Relaxed structures: P63/mmc AuSn(10-11) on P63/mmc Na3P(0001)

5 cells of AuSn(10-11) on 7 of Na3P(0001), with [4-51-3] along [5-4-10]; the film is strained by +3.6% and −3.7% in the plane and +0.4% along its normal. The learned potential PET-MAD placed the film on the substrate, for up to three pairs of terminations. DFT then relaxed up to 6 Å on each side of the interface, with the rest of the substrate held and the rest of the film rigid, and the same atoms of each slab alone.

The interface (40 Au, 126 Na, 42 P and 40 Sn atoms), relaxed in r2SCAN+rVV10:
248
Lattice="-2.4495 12.7281 0 -9.7981 -8.4854 0 0 0 50.4" pbc="T T F"
Na -9.797 -2.825 6.736
Na -4.898 -2.825 6.736
Na -7.347 1.418 6.736
Na -2.448 1.418 6.736
Na -9.797 5.66 6.736
Na -4.898 5.66 6.736
Na -2.448 9.903 6.736
P -9.8 -5.657 8.153
Na -7.348 -4.243 8.22
P -7.35 -1.414 8.153
P -2.451 -1.414 8.153
Na -9.797 0 8.22
Na -4.899 0 8.22
Na 0.001 0 8.22
P -9.8 2.829 8.153
P -4.901 2.829 8.153
Na -7.348 4.243 8.22
Na -2.449 4.243 8.22
P -7.35 7.072 8.153
P -2.451 7.072 8.153
Na -4.899 8.486 8.22
Na -9.805 -2.831 9.667
Na -4.906 -2.831 9.667
Na -7.356 1.411 9.667
Na -2.457 1.411 9.667
Na -9.805 5.654 9.667
Na -4.906 5.654 9.667
Na -2.457 9.897 9.667
Na -9.81 -5.657 11.056
Na -7.36 -1.414 11.056
Na -2.461 -1.414 11.056
Na -9.81 2.828 11.056
Na -4.911 2.828 11.056
Na -7.36 7.071 11.056
Na -2.461 7.071 11.056
Na -7.349 -4.243 12.53
P -9.798 -2.828 12.53
P -4.899 -2.828 12.53
Na -9.798 0 12.53
Na -4.899 0 12.53
Na 0 0 12.53
P -7.349 1.414 12.53
P -2.45 1.414 12.53
Na -7.349 4.243 12.53
Na -2.45 4.243 12.53
P -9.798 5.657 12.53
P -4.899 5.657 12.53
Na -4.899 8.485 12.53
P -2.45 9.9 12.53
Na -9.798 -5.657 14.001
Na -7.349 -1.414 14.001
Na -2.45 -1.414 14.001
Na -9.798 2.828 14.001
Na -4.899 2.829 14.001
Na -7.349 7.071 14.001
Na -2.45 7.071 14.001
Na -9.798 -2.828 15.426
Na -4.899 -2.828 15.426
Na -7.349 1.414 15.426
Na -2.45 1.414 15.426
Na -9.798 5.657 15.426
Na -4.899 5.657 15.426
Na -2.45 9.9 15.426
P -9.798 -5.657 16.897
Na -7.349 -4.243 16.897
P -7.349 -1.414 16.897
P -2.45 -1.414 16.897
Na -9.798 0 16.897
Na -4.899 0 16.897
Na 0 0 16.897
P -9.798 2.828 16.897
P -4.899 2.829 16.897
Na -7.349 4.243 16.897
Na -2.45 4.243 16.897
P -7.349 7.071 16.897
P -2.45 7.071 16.897
Na -4.899 8.485 16.897
Na -9.798 -2.828 18.368
Na -4.899 -2.828 18.368
Na -7.349 1.414 18.368
Na -2.45 1.414 18.368
Na -9.798 5.657 18.368
Na -4.899 5.657 18.368
Na -2.45 9.9 18.368
Na -9.798 -5.657 19.794
Na -7.349 -1.414 19.794
Na -2.45 -1.414 19.794
Na -9.798 2.828 19.794
Na -4.899 2.829 19.794
Na -7.349 7.071 19.794
Na -2.45 7.071 19.794
Na -7.349 -4.243 21.265
P -9.798 -2.828 21.265
P -4.899 -2.828 21.265
Na -9.798 0 21.265
Na -4.899 0 21.265
Na 0 0 21.265
P -7.349 1.414 21.265
P -2.45 1.414 21.265
Na -7.349 4.243 21.265
Na -2.45 4.243 21.265
P -9.798 5.657 21.265
P -4.899 5.657 21.265
Na -4.899 8.485 21.265
P -2.45 9.9 21.265
Na -9.798 -5.657 22.736
Na -7.349 -1.414 22.736
Na -2.45 -1.414 22.736
Na -9.798 2.828 22.736
Na -4.899 2.829 22.736
Na -7.349 7.071 22.736
Na -2.45 7.071 22.736
Na -9.798 -2.828 24.161
Na -4.899 -2.828 24.161
Na -7.349 1.414 24.161
Na -2.45 1.414 24.161
Na -9.798 5.657 24.161
Na -4.899 5.657 24.161
Na -2.45 9.9 24.161
P -9.798 -5.657 25.632
Na -7.349 -4.243 25.632
P -7.349 -1.414 25.632
P -2.45 -1.414 25.632
Na -9.798 0 25.632
Na -4.899 0 25.632
Na 0 0 25.632
P -9.798 2.828 25.632
P -4.899 2.829 25.632
Na -7.349 4.243 25.632
Na -2.45 4.243 25.632
P -7.349 7.071 25.632
P -2.45 7.071 25.632
Na -4.899 8.485 25.632
Na -2.476 1.42 27.044
Na -9.751 5.615 27.01
Na -4.878 5.705 27.047
Na -9.758 -2.834 27.063
Na -4.858 -2.83 27.08
Na -7.351 1.371 27.064
Na -2.519 9.992 27.059
Na -9.651 -5.754 28.597
Na -7.292 -1.487 28.552
Na -9.787 2.779 28.557
Na -5.059 2.907 28.581
Na -7.381 7.038 28.554
Na -2.328 7.242 28.584
Na -2.512 -1.275 28.76
Na -2.347 4.438 29.591
P -2.459 1.607 29.842
P -9.801 5.518 29.797
P -4.883 5.705 29.811
Na -4.853 8.577 29.79
P -9.635 -2.85 29.906
P -4.946 -2.838 29.873
P -7.461 1.345 29.898
P -2.392 9.958 29.878
Na -4.921 0.111 30.316
Na -7.258 -4.378 30.493
Na -7.269 4.28 30.48
Na -0.125 -0.03 30.565
Na -9.904 -0.096 30.679
Na -7.258 -1.522 31.513
Na -9.924 2.815 31.558
Na -4.255 3.451 31.611
Na -6.819 7.246 31.619
Na -10.222 -5.557 31.827
Na -3.218 6.723 31.826
Na -3.503 -2.128 32.119
Au -2.541 0.799 32.051
Au -9.667 5.761 32.129
Au -6.892 1.835 32.153
Au -2.86 9.627 32.198
Au -10.114 -2.724 32.26
Sn -4.893 8.365 34.019
Sn -5.705 -0.947 34.143
Sn -2.141 4.884 34.136
Sn -8.911 -7.216 34.238
Au -5.543 -3.994 34.19
Au -5.262 5.45 34.199
Sn -8.217 -3.457 34.298
Au -8.563 -0.741 34.255
Sn -11.211 -0.046 34.305
Sn -8.636 2.1 34.302
Au -11.541 2.731 34.32
Sn -5.33 2.698 34.307
Sn -7.94 5.987 34.298
Sn -1.869 -0.544 34.362
Au -2.642 2.192 34.449
Au -10.043 -5.123 35.636
Au -3.684 -2.357 35.556
Au -3.248 6.847 35.725
Au -9.513 4.218 35.892
Au -6.745 0.884 35.99
Sn -5.458 -3.996 37.062
Au -4.79 2.453 37.139
Sn -5.02 5.257 37.131
Au -8.298 -3.56 37.228
Au -1.923 -0.982 37.235
Sn -8.538 -0.787 37.172
Sn -2.035 1.85 37.166
Sn -11.4 2.668 37.186
Au -7.782 5.938 37.169
Au -11.285 -0.146 37.286
Sn -1.334 5.445 37.39
Sn -4.323 8.906 37.395
Sn -8.146 -6.381 37.49
Sn -4.722 -0.438 37.474
Sn -7.609 3.033 37.594
Au -6.593 -2.078 38.869
Au -0.224 0.468 38.869
Au -9.532 1.316 38.869
Au -3.164 3.862 38.869
Au -6.103 7.256 38.869
Sn -8.4 -3.652 40.326
Sn -2.031 -1.107 40.326
Sn -11.339 -0.258 40.326
Sn -4.97 2.287 40.326
Sn -7.91 5.681 40.326
Au -8.266 -6.505 40.432
Au -4.837 -0.565 40.432
Au -7.776 2.829 40.432
Au -1.407 5.375 40.432
Au -4.347 8.769 40.432
Sn -4.7 -3.413 40.571
Sn -7.639 -0.018 40.571
Sn -1.27 2.527 40.571
Sn -10.579 3.376 40.571
Sn -4.21 5.921 40.571
Au -6.521 -4.99 42.049
Au -9.46 -1.596 42.049
Au -3.091 0.95 42.049
Au -6.031 4.344 42.049
Au -2.602 10.284 42.049
Sn -8.341 -6.607 43.392
Au -4.581 -3.353 43.402
Sn -4.911 -0.668 43.392
Au -7.521 0.041 43.402
Au -1.152 2.587 43.402
Sn -7.851 2.727 43.392
Au -10.46 3.435 43.402
Sn -1.482 5.272 43.392
Au -4.091 5.981 43.402
Sn -4.421 8.666 43.392
Sn -7.474 -2.861 43.715
Sn -1.106 -0.315 43.715
Sn -10.414 0.534 43.715
Sn -4.045 3.079 43.715
Sn -6.985 6.473 43.715

The strained slab of P63/mmc AuSn(10-11) alone (40 Au and 40 Sn atoms), relaxed in r2SCAN+rVV10:
80
Lattice="-2.4495 12.7281 0 -9.7981 -8.4854 0 0 0 24" pbc="T T F"
Au -7.288 -5.634 6.674
Au -10.228 -2.24 6.673
Au -3.859 0.306 6.674
Au -6.798 3.7 6.674
Au -3.369 9.64 6.673
Sn -9.123 -7.227 7.595
Sn -5.694 -1.287 7.595
Sn -8.633 2.107 7.595
Sn -2.264 4.653 7.595
Sn -5.204 8.048 7.596
Au -5.434 -4.028 7.887
Au -8.373 -0.634 7.887
Au -2.004 1.911 7.887
Au -11.313 2.76 7.887
Au -4.944 5.306 7.887
Sn -8.195 -3.446 8.052
Sn -1.826 -0.901 8.052
Sn -11.134 -0.052 8.052
Sn -4.765 2.493 8.052
Sn -7.704 5.888 8.052
Au -10.054 -5.072 9.406
Au -3.685 -2.528 9.406
Au -6.624 0.867 9.406
Au -9.564 4.261 9.406
Au -3.195 6.807 9.406
Sn -5.505 -4.123 10.808
Sn -8.444 -0.729 10.808
Sn -2.076 1.817 10.808
Sn -11.384 2.665 10.808
Sn -5.015 5.211 10.809
Au -8.285 -3.565 10.94
Au -1.917 -1.019 10.94
Au -11.225 -0.17 10.94
Au -4.856 2.375 10.94
Au -7.795 5.769 10.94
Sn -8.162 -6.417 11.078
Sn -4.732 -0.477 11.078
Sn -7.671 2.917 11.078
Sn -1.302 5.463 11.079
Sn -4.242 8.857 11.079
Au -6.563 -2.063 12.503
Au -0.194 0.483 12.503
Au -9.502 1.332 12.503
Au -3.133 3.877 12.503
Au -6.073 7.271 12.503
Sn -8.37 -3.637 13.96
Sn -2.001 -1.091 13.96
Sn -11.309 -0.243 13.96
Sn -4.94 2.303 13.96
Sn -7.88 5.697 13.96
Au -8.236 -6.489 14.066
Au -4.806 -0.55 14.066
Au -7.746 2.845 14.066
Au -1.377 5.39 14.066
Au -4.317 8.784 14.066
Sn -4.67 -3.397 14.205
Sn -7.609 -0.003 14.205
Sn -1.24 2.543 14.205
Sn -10.549 3.391 14.205
Sn -4.18 5.937 14.205
Au -6.491 -4.975 15.683
Au -9.43 -1.581 15.683
Au -3.061 0.965 15.683
Au -6.001 4.359 15.683
Au -2.571 10.299 15.683
Sn -8.31 -6.592 17.026
Au -4.551 -3.338 17.036
Sn -4.881 -0.652 17.026
Au -7.491 0.056 17.036
Au -1.122 2.602 17.036
Sn -7.821 2.742 17.026
Au -10.43 3.451 17.036
Sn -1.452 5.288 17.026
Au -4.061 5.996 17.036
Sn -4.391 8.682 17.026
Sn -7.444 -2.845 17.349
Sn -1.076 -0.299 17.349
Sn -10.384 0.549 17.349
Sn -4.015 3.095 17.349
Sn -6.955 6.489 17.349

The interface (40 Au, 126 Na, 42 P and 40 Sn atoms), relaxed in r2SCAN+rVV10:
248
Lattice="-2.4495 12.7281 0 -9.7981 -8.4854 0 0 0 50.4" pbc="T T F"
Na -9.797 -2.825 6.562
Na -4.898 -2.825 6.562
Na -7.347 1.418 6.562
Na -2.448 1.418 6.562
Na -9.797 5.66 6.562
Na -4.898 5.66 6.562
Na -2.448 9.903 6.562
P -9.8 -5.657 7.979
Na -7.348 -4.243 8.046
P -7.35 -1.414 7.979
P -2.451 -1.414 7.979
Na -9.797 0 8.046
Na -4.899 0 8.046
Na 0.001 0 8.046
P -9.8 2.829 7.979
P -4.901 2.829 7.979
Na -7.348 4.243 8.046
Na -2.449 4.243 8.046
P -7.35 7.072 7.979
P -2.451 7.072 7.979
Na -4.899 8.486 8.046
Na -9.805 -2.831 9.493
Na -4.906 -2.831 9.493
Na -7.356 1.411 9.493
Na -2.457 1.411 9.493
Na -9.805 5.654 9.493
Na -4.906 5.654 9.493
Na -2.457 9.897 9.493
Na -9.81 -5.657 10.883
Na -7.36 -1.414 10.883
Na -2.461 -1.414 10.883
Na -9.81 2.828 10.883
Na -4.911 2.828 10.883
Na -7.36 7.071 10.883
Na -2.461 7.071 10.883
Na -7.349 -4.243 12.356
P -9.798 -2.828 12.356
P -4.899 -2.828 12.356
Na -9.798 0 12.356
Na -4.899 0 12.356
Na 0 0 12.356
P -7.349 1.414 12.356
P -2.45 1.414 12.356
Na -7.349 4.243 12.356
Na -2.45 4.243 12.356
P -9.798 5.657 12.356
P -4.899 5.657 12.356
Na -4.899 8.485 12.356
P -2.45 9.9 12.356
Na -9.798 -5.657 13.827
Na -7.349 -1.414 13.827
Na -2.45 -1.414 13.827
Na -9.798 2.828 13.827
Na -4.899 2.829 13.827
Na -7.349 7.071 13.827
Na -2.45 7.071 13.827
Na -9.798 -2.828 15.252
Na -4.899 -2.828 15.252
Na -7.349 1.414 15.252
Na -2.45 1.414 15.252
Na -9.798 5.657 15.252
Na -4.899 5.657 15.252
Na -2.45 9.9 15.252
P -9.798 -5.657 16.723
Na -7.349 -4.243 16.723
P -7.349 -1.414 16.723
P -2.45 -1.414 16.723
Na -9.798 0 16.723
Na -4.899 0 16.723
Na 0 0 16.723
P -9.798 2.828 16.723
P -4.899 2.829 16.723
Na -7.349 4.243 16.723
Na -2.45 4.243 16.723
P -7.349 7.071 16.723
P -2.45 7.071 16.723
Na -4.899 8.485 16.723
Na -9.798 -2.828 18.195
Na -4.899 -2.828 18.195
Na -7.349 1.414 18.195
Na -2.45 1.414 18.195
Na -9.798 5.657 18.195
Na -4.899 5.657 18.195
Na -2.45 9.9 18.195
Na -9.798 -5.657 19.62
Na -7.349 -1.414 19.62
Na -2.45 -1.414 19.62
Na -9.798 2.828 19.62
Na -4.899 2.829 19.62
Na -7.349 7.071 19.62
Na -2.45 7.071 19.62
Na -7.349 -4.243 21.091
P -9.798 -2.828 21.091
P -4.899 -2.828 21.091
Na -9.798 0 21.091
Na -4.899 0 21.091
Na 0 0 21.091
P -7.349 1.414 21.091
P -2.45 1.414 21.091
Na -7.349 4.243 21.091
Na -2.45 4.243 21.091
P -9.798 5.657 21.091
P -4.899 5.657 21.091
Na -4.899 8.485 21.091
P -2.45 9.9 21.091
Na -9.798 -5.657 22.562
Na -7.349 -1.414 22.562
Na -2.45 -1.414 22.562
Na -9.798 2.828 22.562
Na -4.899 2.829 22.562
Na -7.349 7.071 22.562
Na -2.45 7.071 22.562
Na -9.798 -2.828 23.987
Na -4.899 -2.828 23.987
Na -7.349 1.414 23.987
Na -2.45 1.414 23.987
Na -9.798 5.657 23.987
Na -4.899 5.657 23.987
Na -2.45 9.9 23.987
P -9.798 -5.657 25.458
Na -7.349 -4.243 25.458
P -7.349 -1.414 25.458
P -2.45 -1.414 25.458
Na -9.798 0 25.458
Na -4.899 0 25.458
Na 0 0 25.458
P -9.798 2.828 25.458
P -4.899 2.829 25.458
Na -7.349 4.243 25.458
Na -2.45 4.243 25.458
P -7.349 7.071 25.458
P -2.45 7.071 25.458
Na -4.899 8.485 25.458
Na -9.716 5.67 26.819
Na -9.828 -2.822 26.907
Na -4.963 -2.648 26.852
Na -2.42 1.309 26.945
Na -4.729 5.56 26.869
Na -7.462 1.473 26.963
Na -2.511 9.837 26.973
Na -6.786 7.393 28.215
Na -4.81 2.615 28.339
Na -9.832 -5.824 28.393
Na -2.555 -1.531 28.417
Na -7.389 -1.233 28.51
Na -10.111 2.972 28.472
Na -2.36 7.055 28.528
Na -7.276 -4.244 28.822
Na -7.258 4.48 29.191
P -9.837 5.698 29.54
P -4.886 -2.86 29.636
P -9.655 -2.866 29.692
P -4.721 5.614 29.669
P -7.276 1.653 29.899
P -2.54 9.952 30.036
P -2.648 1.262 30.05
Na -2.25 4.093 30.215
Na -9.669 0.202 30.412
Na -5.197 -0.188 30.566
Na -4.894 8.337 30.618
Na -9.764 -8.332 30.69
Na -7.938 7.303 30.964
Na -4.902 2.917 31.115
Na -2.647 -1.503 31.223
Na -8.895 -5.346 31.321
Na -9.005 3.646 31.269
Na -7.24 -2.53 31.493
Na -1.823 6.597 31.54
Sn -5.718 5.49 32.202
Sn -2.731 1.456 32.744
Sn -7.148 1.573 32.694
Sn -2.502 10.111 32.715
Sn -9.279 -0.899 33.425
Au -3.422 4.652 33.399
Au -6.364 7.889 33.465
Au -9.977 -6.978 33.615
Au -9.695 1.961 33.55
Sn -6.712 -4.971 33.687
Au -6.508 -0.82 33.743
Sn -4.184 -2.205 33.821
Sn -0.797 4.145 33.759
Sn -3.69 7.399 33.807
Sn -9.984 4.681 33.931
Au -1.81 -0.873 34.172
Au -4.929 2.41 34.293
Au -8.364 -3.112 34.874
Au -7.683 5.867 35.068
Au -11.181 0.105 35.174
Sn -3.185 4.022 36.18
Sn -0.228 0.586 36.251
Sn -5.967 7.582 36.337
Sn -6.45 -1.809 36.385
Sn -3.715 0.494 36.436
Au -6.436 1.019 36.379
Sn -9.239 1.648 36.394
Sn -6.569 3.781 36.431
Au -10.133 -4.902 36.469
Au -3.62 -2.271 36.546
Au -3.216 6.968 36.501
Au -9.53 4.474 36.641
Sn -3.377 9.99 36.575
Sn -7.405 -5.424 36.709
Sn -10.269 -2.1 36.756
Au -5.421 -3.88 38.04
Au -8.36 -0.485 38.04
Au -1.992 2.06 38.04
Au -11.3 2.909 38.04
Au -4.931 5.455 38.04
Sn -9.947 -4.832 39.418
Sn -3.578 -2.287 39.418
Sn -6.517 1.108 39.418
Sn -9.457 4.502 39.418
Sn -3.088 7.047 39.418
Au -7.145 -5.375 39.615
Au -10.085 -1.98 39.615
Au -3.716 0.565 39.615
Au -6.655 3.96 39.615
Au -3.226 9.899 39.615
Sn -7.312 -2.549 39.731
Sn -0.943 -0.003 39.731
Sn -10.251 0.845 39.731
Sn -3.882 3.391 39.731
Sn -6.822 6.785 39.731
Au -8.908 -6.898 41.121
Au -5.478 -0.959 41.121
Au -8.418 2.436 41.121
Au -2.049 4.981 41.121
Au -4.988 8.375 41.121
Sn -7.033 -5.289 42.505
Sn -9.973 -1.895 42.505
Sn -3.604 0.65 42.505
Sn -6.543 4.045 42.505
Sn -3.114 9.984 42.505
Au -7.202 -2.465 42.671
Au -0.833 0.08 42.671
Au -10.141 0.929 42.671
Au -3.772 3.474 42.671
Au -6.712 6.869 42.671
Sn -4.525 -3.112 42.92
Sn -7.464 0.282 42.92
Sn -1.095 2.827 42.92
Sn -10.403 3.676 42.92
Sn -4.035 6.221 42.92
Au -9.061 -4.073 43.895
Au -2.692 -1.528 43.895
Au -5.632 1.867 43.895
Au -8.571 5.261 43.895
Au -2.202 7.806 43.895

The strained slab of P63/mmc AuSn(10-11) alone (40 Au and 40 Sn atoms), relaxed in r2SCAN+rVV10:
80
Lattice="-2.4495 12.7281 0 -9.7981 -8.4854 0 0 0 24" pbc="T T F"
Sn -6.599 -4.772 6.659
Sn -9.538 -1.382 6.663
Sn -3.172 1.159 6.662
Sn -6.107 4.566 6.661
Sn -2.676 10.508 6.656
Sn -10.563 -4.413 7.104
Sn -4.193 -1.867 7.102
Au -6.831 -1.123 7.135
Au -0.465 1.421 7.133
Sn -7.133 1.528 7.104
Au -9.767 2.279 7.135
Au -3.4 4.824 7.135
Sn -10.073 4.93 7.099
Sn -3.703 7.475 7.099
Au -6.341 8.21 7.133
Au -8.261 -3.33 8.314
Au -1.891 -0.786 8.316
Au -11.202 0.072 8.307
Au -4.833 2.614 8.307
Au -7.773 6.008 8.313
Sn -9.86 -7.773 9.818
Sn -6.433 -1.834 9.818
Sn -9.372 1.56 9.817
Sn -3.004 4.105 9.817
Sn -5.941 7.501 9.817
Au -10.034 -4.848 9.943
Au -3.665 -2.303 9.941
Au -6.602 1.092 9.943
Au -9.541 4.482 9.94
Au -3.172 7.029 9.939
Sn -7.251 -5.393 10.044
Sn -10.19 -1.996 10.039
Sn -3.822 0.55 10.04
Sn -6.759 3.942 10.041
Sn -3.331 9.88 10.043
Au -5.333 -3.902 11.508
Au -8.273 -0.508 11.508
Au -1.904 2.037 11.508
Au -11.212 2.886 11.508
Au -4.843 5.432 11.508
Sn -9.859 -4.855 12.886
Sn -3.49 -2.31 12.886
Sn -6.43 1.085 12.886
Sn -9.369 4.479 12.886
Sn -3 7.024 12.886
Au -7.057 -5.397 13.083
Au -9.997 -2.003 13.083
Au -3.628 0.542 13.083
Au -6.567 3.937 13.083
Au -3.138 9.876 13.083
Sn -7.224 -2.572 13.199
Sn -0.855 -0.026 13.199
Sn -10.163 0.822 13.199
Sn -3.794 3.368 13.199
Sn -6.734 6.762 13.199
Au -8.82 -6.921 14.589
Au -5.39 -0.982 14.589
Au -8.33 2.413 14.589
Au -1.961 4.958 14.589
Au -4.901 8.352 14.589
Sn -6.946 -5.312 15.973
Sn -9.885 -1.918 15.973
Sn -3.516 0.627 15.973
Sn -6.456 4.022 15.973
Sn -3.026 9.961 15.973
Au -7.114 -2.488 16.139
Au -0.745 0.057 16.139
Au -10.053 0.906 16.139
Au -3.685 3.452 16.139
Au -6.624 6.846 16.139
Sn -4.437 -3.135 16.388
Sn -7.376 0.259 16.388
Sn -1.008 2.804 16.388
Sn -10.316 3.653 16.388
Sn -3.947 6.199 16.388
Au -8.973 -4.096 17.363
Au -2.605 -1.551 17.363
Au -5.544 1.844 17.363
Au -8.483 5.238 17.363
Au -2.115 7.783 17.363
